Relaxed structures from a DFT study of the 180° domain wall on (10-10) in wurtzite Al0.333Ga0.667N

They can include metastable forms and reference structures, such as a clean host or a free molecule. Learned potentials proposed many of the starting structures, and made any amorphous part.

The alloy with the wall at one place (Al36Ga72N108), relaxed in r2SCAN+rVV10:
216
Lattice="10.2291 0 0.0041 0 9.4523 -0.0001 0.0092 1.5767 24.6425" pbc="T T T"
N 2.808 2.28 0.917
N 7.877 5.436 0.947
N 7.892 8.536 0.926
Ga 4.79 2.272 0.964
N 7.956 2.305 1.008
Al 9.866 2.28 0.976
N 2.82 5.427 0.966
Ga 4.806 5.436 0.982
Ga 9.874 5.421 0.978
N 2.871 8.57 0.976
Al 4.784 8.57 0.961
Ga 9.875 8.579 0.968
N 0.256 0.732 1.819
Ga 2.198 0.703 1.827
N 5.373 0.664 1.831
Ga 7.31 0.685 1.832
Ga 2.18 3.843 1.829
N 5.452 3.845 1.846
Al 7.337 3.868 1.837
Ga 2.198 7.005 1.848
N 5.432 7.044 1.833
Al 7.32 7 1.834
N 0.234 3.816 1.864
N 0.254 7.004 1.885
N 7.954 3.898 3.638
N 7.936 7.004 3.649
N 2.814 0.698 3.677
Ga 4.758 0.687 3.675
N 7.915 0.655 3.686
Ga 9.857 0.699 3.666
N 2.827 3.855 3.665
Ga 4.766 3.86 3.668
Al 9.85 3.861 3.658
N 2.84 6.999 3.684
Ga 4.78 7.006 3.669
Al 9.84 6.996 3.666
N 0.238 2.317 4.539
N 0.221 5.429 4.516
N 0.24 8.535 4.544
Ga 2.187 2.283 4.589
N 5.379 2.277 4.579
Ga 7.323 2.288 4.555
Ga 2.178 5.426 4.586
N 5.444 5.43 4.579
Al 7.342 5.439 4.556
Ga 2.188 8.57 4.599
N 5.433 8.572 4.595
Al 7.329 8.553 4.574
N 2.78 2.28 6.447
Ga 4.733 2.278 6.403
N 7.946 2.281 6.388
Ga 9.886 2.283 6.393
N 2.796 5.424 6.436
Ga 4.754 5.438 6.396
Ga 9.868 5.431 6.384
N 7.912 5.465 6.365
N 7.911 8.534 6.378
Ga 4.754 8.563 6.413
Ga 9.866 8.566 6.396
N 2.797 8.574 6.454
N 0.308 0.695 7.288
Al 2.203 0.702 7.315
N 5.373 0.702 7.312
Ga 7.311 0.695 7.294
N 0.31 3.862 7.297
Al 2.205 3.857 7.323
N 5.37 3.856 7.317
Ga 7.313 3.864 7.3
N 0.324 6.997 7.295
Al 2.214 6.994 7.319
Al 7.306 6.995 7.292
N 5.41 6.994 7.361
N 2.794 0.741 9.113
Ga 4.746 0.705 9.141
N 7.925 0.739 9.14
Ga 9.876 0.708 9.121
N 7.934 3.826 9.141
N 2.778 3.852 9.13
Ga 4.738 3.86 9.146
Ga 9.889 3.856 9.132
N 2.848 6.959 9.103
Al 4.749 6.989 9.131
N 7.93 6.988 9.072
Ga 9.88 6.99 9.12
N 0.313 2.273 10.036
Al 2.2 2.287 10.021
N 5.425 2.283 10.039
Al 7.314 2.285 10.026
N 0.327 5.431 10.036
Al 2.225 5.426 10.032
Ga 7.29 5.425 10.032
N 5.348 8.536 10.02
N 0.267 8.577 10.027
Ga 2.208 8.568 10.013
Ga 7.297 8.571 10.004
N 5.336 5.465 10.077
N 2.809 2.314 11.815
N 7.917 2.325 11.822
N 2.841 5.426 11.84
N 7.943 8.564 11.833
Ga 4.755 2.296 11.868
Ga 9.866 2.281 11.866
Al 4.741 5.43 11.882
N 7.942 5.392 11.874
Ga 9.883 5.424 11.865
N 2.809 8.543 11.866
Ga 4.749 8.555 11.876
Ga 9.881 8.576 11.87
N 0.318 3.849 12.723
Al 2.226 3.865 12.704
N 5.386 3.896 12.748
Al 7.307 3.851 12.724
N 0.312 7 12.726
Al 2.222 6.979 12.72
Ga 7.328 6.993 12.739
Ga 2.213 10.164 12.718
N 5.371 10.153 12.733
Ga 7.351 10.163 12.713
N 5.34 6.96 12.779
N 0.223 10.158 12.791
N 7.409 3.839 14.608
N 2.363 3.854 14.581
Al 5.491 3.86 14.635
N 2.344 6.994 14.598
Ga 0.383 3.837 14.657
Ga 0.365 7.019 14.664
Al 5.49 6.998 14.656
N 7.407 7.047 14.684
Ga 5.48 10.149 14.665
N 7.464 10.119 14.65
Al 0.36 10.151 14.669
N 2.273 10.158 14.659
Ga 2.939 2.284 15.523
N 4.885 2.316 15.509
Ga 8.068 2.272 15.519
Ga 2.972 5.423 15.502
N 4.918 5.423 15.492
Ga 8.041 5.424 15.509
N 9.977 5.42 15.534
N 4.871 8.54 15.516
Ga 2.934 8.572 15.513
Al 8.068 8.583 15.522
N 10.016 2.246 15.571
N 9.962 8.614 15.559
Al 0.364 8.599 17.349
N 2.255 8.577 17.338
Ga 5.529 8.584 17.345
N 7.48 8.624 17.325
N 7.456 2.237 17.375
Al 0.384 2.264 17.367
N 2.28 2.312 17.365
Ga 5.51 2.282 17.354
Ga 0.404 5.418 17.361
N 2.351 5.392 17.354
Ga 5.497 5.415 17.353
N 7.44 5.419 17.361
N 10.016 7.036 18.233
Al 2.924 3.842 18.255
N 4.819 3.843 18.263
Ga 8.083 3.84 18.267
N 10.029 3.812 18.282
Ga 2.936 7.01 18.253
N 4.884 7.01 18.253
Ga 8.069 7.018 18.255
Al 8.084 10.147 18.261
Ga 2.913 10.154 18.257
N 4.859 10.153 18.253
N 9.995 10.157 18.264
N 2.293 3.847 20.035
Al 0.396 3.838 20.07
Ga 5.495 3.841 20.084
N 7.436 3.848 20.093
Ga 0.388 7.016 20.077
N 2.334 7.041 20.103
Ga 5.504 7.015 20.088
N 7.456 7.045 20.102
N 2.273 10.117 20.101
Ga 5.512 10.15 20.081
N 7.469 10.112 20.053
Al 0.372 10.154 20.066
Ga 2.939 2.27 20.977
N 4.892 2.264 21.035
Ga 8.076 2.259 20.992
N 10.03 2.277 20.952
Ga 2.939 5.421 20.976
N 4.879 5.428 20.987
Ga 8.076 5.436 20.992
N 10.023 5.388 20.964
Al 2.936 8.589 20.979
N 4.826 8.588 20.996
Al 8.068 8.586 20.989
N 9.955 8.618 20.96
N 7.396 2.239 22.83
Ga 0.39 2.284 22.815
N 2.326 2.312 22.828
Al 5.505 2.268 22.827
Ga 0.387 5.416 22.822
N 2.326 5.386 22.825
Ga 5.508 5.419 22.821
N 7.445 5.464 22.837
Ga 0.369 8.586 22.797
N 2.314 8.585 22.764
Ga 5.523 8.594 22.817
N 7.476 8.579 22.794
Al 2.952 3.849 23.686
N 4.865 3.813 23.66
Ga 8.024 3.846 23.699
N 10.002 3.848 23.744
Ga 2.923 7.003 23.672
N 4.895 7.01 23.693
Al 8.036 7.022 23.698
N 9.95 7.004 23.681
Al 8.031 10.142 23.686
Ga 2.941 10.157 23.679
N 4.931 10.185 23.724
N 9.943 10.159 23.675

The alloy with the wall at one place (Al36Ga72N108), relaxed in r2SCAN+rVV10:
216
Lattice="10.2291 0 -0.0052 0 9.4523 -0.0002 -0.013 1.5765 24.6431" pbc="T T T"
N 2.834 2.279 0.92
Al 4.755 2.274 0.947
N 2.8 5.431 0.946
N 2.821 8.567 0.903
Al 4.741 8.582 0.937
N 7.879 8.574 0.905
N 7.888 2.306 0.978
Ga 9.864 2.289 0.991
Ga 4.779 5.42 0.967
N 7.938 5.392 0.981
Al 9.854 5.424 0.979
Ga 9.858 8.564 0.967
N 0.264 0.692 1.847
Ga 2.198 0.695 1.811
N 5.315 0.696 1.795
Ga 7.262 0.697 1.817
Ga 2.17 3.847 1.813
N 5.412 3.809 1.812
Al 7.302 3.854 1.837
Ga 2.165 7.009 1.821
N 5.357 7.044 1.816
Ga 7.299 6.997 1.838
N 0.228 3.892 1.879
N 0.215 6.967 1.878
N 2.809 3.858 3.648
Ga 4.75 3.858 3.649
N 7.931 3.888 3.632
N 2.769 0.66 3.678
Ga 4.718 0.691 3.654
N 7.911 0.694 3.654
Ga 9.852 0.686 3.673
Al 9.83 3.871 3.659
N 2.778 7.032 3.677
Ga 4.726 7 3.659
N 7.957 6.967 3.682
Al 9.851 6.992 3.675
N 0.217 2.319 4.539
Ga 2.167 2.278 4.564
N 5.355 2.271 4.562
Ga 7.301 2.294 4.562
N 0.189 5.423 4.574
Ga 2.149 5.427 4.568
N 5.426 5.433 4.56
Al 7.329 5.42 4.568
N 0.255 8.531 4.589
Al 2.156 8.57 4.564
N 5.369 8.572 4.572
Ga 7.306 8.561 4.577
N 2.776 8.572 6.341
N 2.777 2.312 6.411
Ga 4.731 2.285 6.395
N 7.905 2.317 6.411
Ga 9.849 2.289 6.383
N 2.791 5.391 6.403
Ga 4.743 5.423 6.384
N 7.939 5.384 6.37
Al 9.844 5.424 6.376
Ga 4.722 8.567 6.395
N 7.967 8.572 6.406
Al 9.86 8.561 6.375
N 0.22 0.664 7.267
Ga 2.165 0.695 7.291
N 5.35 0.696 7.299
Ga 7.292 0.706 7.296
N 0.271 3.894 7.276
Al 2.165 3.856 7.288
N 5.418 3.856 7.293
Al 7.303 3.862 7.298
N 0.207 6.993 7.258
Ga 2.162 6.998 7.294
N 5.343 6.997 7.345
Ga 7.294 6.981 7.296
N 2.79 0.659 9.137
Ga 4.731 0.69 9.139
N 7.91 0.736 9.143
Ga 9.845 0.688 9.118
N 2.816 3.85 9.06
Ga 4.758 3.863 9.122
N 7.867 3.858 9.114
Ga 9.822 3.86 9.105
N 2.839 7.043 9.13
Al 4.733 6.996 9.139
N 7.91 6.957 9.149
Ga 9.844 7.004 9.118
N 0.221 2.283 9.996
Ga 2.195 2.28 9.981
N 5.405 2.275 9.992
Al 7.316 2.289 10.008
N 0.239 5.422 9.998
Ga 2.212 5.43 9.978
Al 7.286 5.412 10.005
N 5.363 5.465 10.019
N 5.336 8.537 9.994
N 0.267 8.573 10.026
Al 2.183 8.568 10.006
Ga 7.312 8.575 9.997
Ga 0.29 2.275 11.937
N 2.269 2.283 11.915
Ga 5.457 2.28 11.923
N 7.462 2.278 11.902
Ga 0.312 5.42 11.931
N 2.284 5.421 11.91
Al 5.461 5.425 11.902
N 7.381 5.381 11.895
Al 0.334 8.583 11.914
N 2.251 8.572 11.889
Ga 5.435 8.57 11.927
N 7.412 8.615 11.939
Al 8.005 3.848 12.786
Ga 2.903 3.852 12.804
N 4.848 3.889 12.777
N 9.892 3.856 12.839
Ga 2.905 7.003 12.788
N 4.848 6.957 12.783
Ga 8.013 6.989 12.776
N 9.95 7.039 12.765
Ga 2.877 10.148 12.793
N 9.926 10.108 12.809
N 4.812 10.157 12.8
Al 8.032 10.166 12.779
Al 0.31 3.845 14.622
N 7.443 3.849 14.607
N 2.205 3.852 14.628
Ga 5.491 3.855 14.615
Ga 0.335 6.998 14.618
N 2.276 6.998 14.63
Ga 5.474 6.989 14.624
N 7.42 6.957 14.637
Al 0.319 10.161 14.609
N 2.21 10.155 14.625
Ga 5.486 10.161 14.62
N 7.433 10.2 14.583
Ga 2.878 2.277 15.536
N 4.826 2.284 15.519
Al 8.027 2.287 15.51
N 9.931 2.272 15.475
N 4.831 5.413 15.537
Al 8.019 5.405 15.526
N 9.918 5.391 15.503
Ga 2.891 8.588 15.54
N 4.837 8.581 15.514
Ga 8.022 8.585 15.508
N 9.969 8.613 15.503
Ga 2.889 5.414 15.55
Ga 0.343 2.282 17.33
N 7.418 2.309 17.306
Ga 0.345 5.413 17.343
N 7.415 5.386 17.323
Ga 0.365 8.582 17.342
N 7.38 8.582 17.334
N 2.299 2.278 17.397
Ga 5.458 2.284 17.352
N 2.301 5.419 17.413
Ga 5.459 5.414 17.368
N 2.316 8.581 17.405
Ga 5.439 8.579 17.355
Al 7.999 3.844 18.244
Ga 8.013 6.996 18.245
N 9.954 7.002 18.242
Al 2.903 3.841 18.271
N 4.799 3.843 18.305
N 9.891 3.845 18.252
Al 2.895 7.002 18.271
N 4.788 6.997 18.258
Al 2.893 10.161 18.277
N 4.787 10.163 18.259
Ga 8.013 10.162 18.251
N 9.956 10.156 18.254
N 7.344 3.84 20.02
Ga 0.352 3.843 20.071
N 2.303 3.803 20.06
Al 5.442 3.834 20.08
Ga 0.352 7.009 20.08
N 2.306 7.04 20.07
Ga 5.449 7.005 20.083
N 7.398 7.042 20.088
N 7.387 10.118 20.088
Ga 0.36 10.152 20.089
N 2.325 10.161 20.088
Ga 5.437 10.164 20.09
Al 2.914 2.272 20.988
N 4.818 2.315 21.019
Ga 7.998 2.274 20.982
N 9.943 2.278 20.995
Ga 2.91 5.416 20.966
N 4.854 5.385 20.962
Ga 8.009 5.418 20.955
N 9.955 5.424 20.985
Al 2.896 8.591 20.974
N 4.78 8.58 20.992
Al 8.012 8.581 20.979
N 9.903 8.577 20.984
N 7.322 2.239 22.817
Ga 0.366 2.276 22.83
N 2.319 2.275 22.799
Al 5.431 2.276 22.82
Ga 0.348 5.424 22.834
N 2.291 5.38 22.813
Ga 5.446 5.405 22.813
N 7.38 5.423 22.791
Ga 0.34 8.581 22.821
N 2.288 8.627 22.767
Ga 5.46 8.598 22.814
N 7.409 8.614 22.775
Al 2.907 3.834 23.678
N 4.823 3.813 23.705
Ga 7.968 3.832 23.683
N 9.945 3.845 23.703
Ga 2.87 7.013 23.654
N 4.846 7.004 23.678
Ga 7.99 7.011 23.68
N 9.982 7.005 23.746
Al 2.902 10.16 23.663
N 4.817 10.189 23.696
Al 7.986 10.158 23.669
N 9.899 10.158 23.675

The alloy with the wall at one place (Al36Ga72N108), relaxed in r2SCAN+rVV10:
216
Lattice="10.2291 0 0 0 9.4523 0 -0.0255 1.576 24.6431" pbc="T T T"
N 2.838 2.28 0.916
Al 4.759 2.275 0.946
N 2.804 5.431 0.943
N 2.826 8.568 0.9
Al 4.745 8.583 0.935
N 7.884 8.575 0.904
N 7.892 2.307 0.977
Ga 9.868 2.289 0.995
Ga 4.782 5.42 0.965
N 7.942 5.393 0.98
Al 9.857 5.425 0.984
Ga 9.862 8.565 0.971
N 0.269 0.693 1.845
Ga 2.203 0.696 1.807
N 5.32 0.697 1.792
Ga 7.267 0.698 1.816
Ga 2.173 3.847 1.808
N 5.417 3.809 1.81
Al 7.306 3.855 1.836
Ga 2.169 7.01 1.817
N 5.361 7.045 1.814
Ga 7.303 6.997 1.837
N 0.232 3.893 1.877
N 0.219 6.968 1.876
N 2.815 3.858 3.643
Ga 4.756 3.859 3.649
N 7.936 3.89 3.632
N 2.776 0.662 3.674
Ga 4.725 0.692 3.654
N 7.918 0.696 3.654
Ga 9.86 0.687 3.678
Al 9.836 3.872 3.665
N 2.783 7.032 3.672
Ga 4.733 7 3.658
N 7.963 6.968 3.682
Al 9.858 6.994 3.68
N 0.223 2.319 4.537
Ga 2.171 2.28 4.555
N 5.361 2.272 4.562
Ga 7.303 2.295 4.557
N 0.193 5.425 4.572
Ga 2.151 5.426 4.557
N 5.432 5.433 4.558
Al 7.331 5.421 4.564
N 0.262 8.532 4.589
Al 2.161 8.571 4.554
N 5.376 8.573 4.569
Ga 7.31 8.561 4.57
N 2.796 8.571 6.328
N 2.795 2.319 6.405
Ga 4.737 2.286 6.402
N 7.92 2.319 6.407
Ga 9.854 2.286 6.393
N 2.809 5.387 6.392
Ga 4.75 5.426 6.39
N 7.949 5.385 6.37
Al 9.843 5.428 6.384
Ga 4.734 8.566 6.399
N 7.984 8.571 6.402
Al 9.868 8.561 6.389
N 0.223 0.665 7.246
N 0.267 3.896 7.232
N 0.201 6.992 7.238
Ga 2.192 6.995 7.248
Ga 2.205 0.698 7.253
N 5.356 0.696 7.27
Ga 7.335 0.707 7.271
Al 2.173 3.86 7.26
N 5.422 3.857 7.262
Al 7.327 3.861 7.282
N 5.345 6.998 7.318
Ga 7.335 6.983 7.278
N 2.29 3.858 9.133
Ga 0.306 0.694 9.19
N 2.292 0.663 9.191
Ga 5.421 0.685 9.201
N 7.403 0.736 9.216
Ga 0.3 3.861 9.177
Ga 5.458 3.865 9.194
N 7.452 3.852 9.175
Ga 0.3 7.002 9.187
N 2.282 7.034 9.184
Al 5.446 7.001 9.197
N 7.359 6.968 9.234
Ga 2.887 2.279 10.045
Ga 2.911 5.431 10.04
N 4.824 2.285 10.072
Al 8.005 2.291 10.062
N 9.891 2.279 10.062
Al 7.988 5.412 10.069
N 9.873 5.428 10.07
N 4.859 5.461 10.091
N 4.78 8.533 10.052
Al 2.887 8.571 10.055
Ga 8.003 8.579 10.076
N 9.936 8.575 10.115
N 2.235 8.575 11.839
Ga 0.312 2.275 11.902
N 2.253 2.284 11.879
Ga 5.485 2.282 11.895
N 7.447 2.279 11.887
Ga 0.326 5.422 11.892
N 2.263 5.421 11.871
Al 5.469 5.424 11.881
N 7.37 5.38 11.87
Al 0.337 8.584 11.896
Ga 5.452 8.568 11.885
N 7.391 8.616 11.927
Ga 2.896 3.853 12.803
N 4.85 3.888 12.775
Al 8.003 3.85 12.796
N 9.898 3.856 12.834
Ga 2.894 7.004 12.784
N 4.848 6.959 12.774
Ga 8.007 6.987 12.788
N 9.954 7.037 12.77
Ga 2.872 10.147 12.789
N 9.927 10.112 12.811
N 4.817 10.155 12.789
Al 8.024 10.166 12.792
Al 0.305 3.845 14.612
N 7.44 3.85 14.609
N 2.202 3.853 14.622
Ga 5.484 3.855 14.608
Ga 0.329 6.997 14.612
N 2.273 6.999 14.623
Ga 5.465 6.99 14.614
N 7.414 6.957 14.64
Al 0.314 10.163 14.603
N 2.208 10.154 14.617
Ga 5.477 10.16 14.608
N 7.428 10.201 14.587
Ga 2.877 2.277 15.532
N 4.823 2.283 15.516
Al 8.025 2.288 15.512
N 9.928 2.274 15.479
Ga 2.888 5.415 15.547
N 4.829 5.415 15.534
Al 8.017 5.405 15.528
N 9.915 5.391 15.507
Ga 2.889 8.588 15.537
N 4.834 8.581 15.511
Ga 8.02 8.586 15.51
N 9.967 8.614 15.507
Ga 0.341 2.283 17.327
Ga 5.456 2.284 17.349
N 7.416 2.31 17.307
Ga 0.343 5.413 17.34
N 7.413 5.386 17.323
Ga 0.363 8.583 17.339
N 7.379 8.582 17.334
N 2.297 2.278 17.393
N 2.299 5.42 17.409
Ga 5.457 5.414 17.365
N 2.315 8.582 17.4
Ga 5.437 8.58 17.351
Al 7.998 3.845 18.244
Ga 8.013 6.996 18.245
N 9.953 7.002 18.245
Al 2.903 3.842 18.268
N 4.798 3.843 18.302
N 9.89 3.846 18.256
Al 2.894 7.003 18.267
N 4.787 6.997 18.256
Al 2.892 10.161 18.273
N 4.786 10.164 18.257
Ga 8.013 10.163 18.251
N 9.956 10.157 18.258
N 7.344 3.841 20.019
Ga 0.353 3.844 20.069
N 2.303 3.804 20.057
Al 5.442 3.835 20.077
Ga 0.352 7.01 20.078
N 2.306 7.04 20.067
Ga 5.449 7.006 20.081
N 7.398 7.042 20.087
N 7.388 10.118 20.087
Ga 0.36 10.153 20.087
N 2.325 10.162 20.085
Ga 5.437 10.165 20.088
Al 2.915 2.273 20.985
N 4.819 2.315 21.016
Ga 7.998 2.275 20.981
N 9.944 2.278 20.998
Ga 2.911 5.417 20.963
N 4.855 5.386 20.96
Ga 8.01 5.419 20.954
N 9.956 5.425 20.989
Al 2.897 8.592 20.971
N 4.781 8.58 20.99
Al 8.014 8.582 20.978
N 9.904 8.577 20.987
N 7.324 2.24 22.816
Ga 0.368 2.276 22.829
N 2.321 2.276 22.796
Al 5.433 2.277 22.818
Ga 0.35 5.425 22.833
N 2.293 5.381 22.811
Ga 5.448 5.405 22.81
N 7.382 5.423 22.79
Ga 0.342 8.582 22.819
N 2.29 8.627 22.765
Ga 5.462 8.599 22.812
N 7.411 8.615 22.774
Al 2.91 3.835 23.675
N 4.825 3.813 23.703
Ga 7.97 3.833 23.682
N 9.948 3.846 23.707
Ga 2.873 7.013 23.651
N 4.849 7.004 23.675
Ga 7.993 7.012 23.679
Al 2.905 10.161 23.66
N 4.82 10.19 23.693
Al 7.989 10.159 23.668
N 9.901 10.158 23.678
N 9.985 7.006 23.75

The alloy with the wall at one place (Al36Ga72N108), relaxed in r2SCAN+rVV10:
216
Lattice="10.2291 0 0 0 9.4523 0 -0.0255 1.576 24.6431" pbc="T T T"
N 2.845 2.28 0.925
N 2.833 8.568 0.909
Al 4.752 8.583 0.941
N 7.89 8.575 0.909
Al 4.766 2.275 0.952
N 7.899 2.307 0.982
Ga 9.874 2.29 1.001
N 2.811 5.432 0.952
Ga 4.789 5.421 0.971
N 7.949 5.393 0.985
Al 9.864 5.425 0.99
Ga 9.868 8.565 0.977
Ga 2.209 0.696 1.817
N 5.326 0.697 1.798
Ga 7.274 0.698 1.822
Ga 2.18 3.848 1.818
N 5.424 3.81 1.815
Al 7.313 3.855 1.842
Ga 2.176 7.01 1.827
N 5.368 7.045 1.82
Ga 7.311 6.997 1.843
N 0.275 0.693 1.852
N 0.239 3.893 1.885
N 0.226 6.968 1.883
N 7.942 3.889 3.636
N 2.781 0.661 3.683
Ga 4.729 0.692 3.658
N 7.923 0.695 3.658
Ga 9.864 0.687 3.683
N 2.82 3.859 3.653
Ga 4.761 3.859 3.652
Al 9.842 3.872 3.67
N 2.789 7.033 3.682
Ga 4.738 7.001 3.662
N 7.969 6.968 3.687
Al 9.863 6.993 3.686
N 0.229 2.32 4.546
Ga 2.179 2.279 4.57
N 5.367 2.272 4.565
Ga 7.313 2.295 4.567
N 0.201 5.424 4.581
Ga 2.161 5.428 4.574
N 5.439 5.433 4.562
Al 7.342 5.421 4.573
N 0.267 8.533 4.596
Al 2.168 8.57 4.571
N 5.381 8.573 4.575
Ga 7.319 8.562 4.582
N 2.788 8.573 6.348
N 2.789 2.314 6.417
Ga 4.742 2.287 6.396
N 7.917 2.318 6.415
Ga 9.86 2.289 6.394
N 2.804 5.391 6.409
Ga 4.755 5.424 6.385
N 7.952 5.385 6.374
Al 9.856 5.426 6.387
Ga 4.733 8.568 6.396
N 7.98 8.574 6.409
Al 9.871 8.562 6.386
N 0.231 0.664 7.277
Ga 2.179 0.698 7.3
N 5.364 0.698 7.298
Ga 7.309 0.707 7.307
N 0.285 3.895 7.283
Al 2.18 3.857 7.301
N 5.431 3.858 7.295
Al 7.318 3.863 7.305
N 0.221 6.995 7.268
Ga 2.18 6.998 7.306
N 5.358 6.997 7.345
Ga 7.313 6.984 7.306
N 2.792 0.663 9.142
Ga 4.745 0.694 9.13
Ga 9.86 0.687 9.129
N 2.815 3.85 9.075
Ga 4.768 3.864 9.118
N 7.876 3.858 9.118
Ga 9.841 3.861 9.112
N 2.847 7.042 9.139
Al 4.752 6.995 9.131
Ga 9.863 7.006 9.128
N 7.914 0.737 9.153
N 7.919 6.961 9.156
N 0.245 2.284 10.035
Ga 2.184 2.28 10.021
N 5.414 2.277 10.021
Al 7.306 2.292 10.029
N 0.271 5.423 10.036
Ga 2.208 5.429 10.023
Al 7.286 5.414 10.027
N 5.383 5.466 10.049
N 5.362 8.538 10.011
Al 2.188 8.571 10.029
Ga 7.3 8.577 10.039
N 0.291 8.574 10.077
N 7.881 2.284 11.839
Al 4.775 5.426 11.848
N 7.906 5.381 11.814
N 2.812 8.582 11.813
N 2.832 2.278 11.857
Ga 4.772 2.283 11.856
Ga 9.83 2.273 11.874
N 2.885 5.417 11.852
Ga 9.846 5.423 11.862
Ga 4.751 8.569 11.856
N 7.976 8.613 11.872
Al 9.865 8.584 11.864
Al 7.321 3.847 12.726
Ga 2.205 3.858 12.746
N 5.41 3.89 12.701
N 0.229 7.031 12.715
Ga 2.216 6.997 12.724
N 5.36 6.968 12.718
Ga 7.345 6.995 12.714
Ga 2.189 10.148 12.731
N 5.426 10.145 12.708
Al 7.337 10.164 12.72
N 0.221 3.85 12.779
N 0.201 10.123 12.762
N 7.465 3.849 14.617
Ga 5.469 3.856 14.638
Al 0.318 10.166 14.645
Ga 5.471 10.158 14.642
N 7.457 10.2 14.607
Al 0.313 3.843 14.659
N 2.221 3.853 14.688
Ga 0.302 6.996 14.656
N 2.279 6.997 14.662
Ga 5.449 6.993 14.652
N 7.434 6.959 14.659
N 2.227 10.156 14.671
Ga 2.893 2.276 15.543
N 4.829 2.282 15.521
Al 8.039 2.289 15.499
N 9.933 2.275 15.492
N 4.829 5.414 15.544
Al 8.024 5.402 15.516
N 9.913 5.387 15.52
Ga 2.896 8.584 15.54
N 4.833 8.585 15.521
Ga 8.027 8.588 15.501
N 9.965 8.617 15.519
Ga 2.896 5.42 15.556
Ga 0.354 2.283 17.342
N 7.427 2.311 17.305
N 7.422 5.386 17.322
N 7.387 8.583 17.336
N 2.307 2.278 17.408
Ga 5.473 2.284 17.359
Ga 0.354 5.413 17.354
N 2.308 5.421 17.423
Ga 5.47 5.414 17.377
Ga 0.375 8.583 17.352
N 2.323 8.581 17.412
Ga 5.449 8.581 17.364
Al 8.007 3.845 18.244
Ga 8.019 6.996 18.244
Al 2.91 3.843 18.277
N 4.807 3.843 18.307
N 9.899 3.846 18.264
Al 2.901 7.003 18.277
N 4.795 6.997 18.261
N 9.96 7.003 18.253
Al 2.9 10.16 18.282
N 4.795 10.165 18.263
Ga 8.02 10.164 18.25
N 9.964 10.157 18.266
N 7.353 3.841 20.022
Ga 0.362 3.844 20.078
N 2.312 3.804 20.067
Al 5.451 3.835 20.084
Ga 0.36 7.01 20.085
N 2.314 7.041 20.078
Ga 5.458 7.006 20.088
N 7.406 7.042 20.09
N 7.396 10.119 20.09
Ga 0.369 10.153 20.095
N 2.333 10.162 20.095
Ga 5.446 10.165 20.095
Al 2.923 2.273 20.993
N 4.827 2.316 21.023
Ga 8.006 2.275 20.985
N 9.952 2.279 21.005
Ga 2.919 5.417 20.971
N 4.863 5.386 20.965
Ga 8.017 5.419 20.958
N 9.964 5.425 20.996
Al 2.905 8.592 20.98
N 4.789 8.581 20.995
Al 8.021 8.582 20.982
N 9.912 8.578 20.994
N 7.332 2.24 22.821
Ga 0.376 2.276 22.835
N 2.329 2.276 22.804
Al 5.441 2.277 22.824
Ga 0.358 5.425 22.839
N 2.3 5.381 22.819
Ga 5.456 5.405 22.817
N 7.39 5.424 22.794
Ga 0.35 8.582 22.826
N 2.297 8.628 22.773
Ga 5.47 8.599 22.818
N 7.418 8.615 22.779
Al 2.916 3.835 23.683
N 4.832 3.813 23.709
Ga 7.978 3.833 23.687
N 9.956 3.846 23.714
Ga 2.879 7.014 23.66
N 4.856 7.005 23.682
Ga 8 7.012 23.684
Al 2.911 10.161 23.668
N 4.827 10.19 23.7
Al 7.996 10.159 23.674
N 9.909 10.158 23.685
N 9.992 7.006 23.757
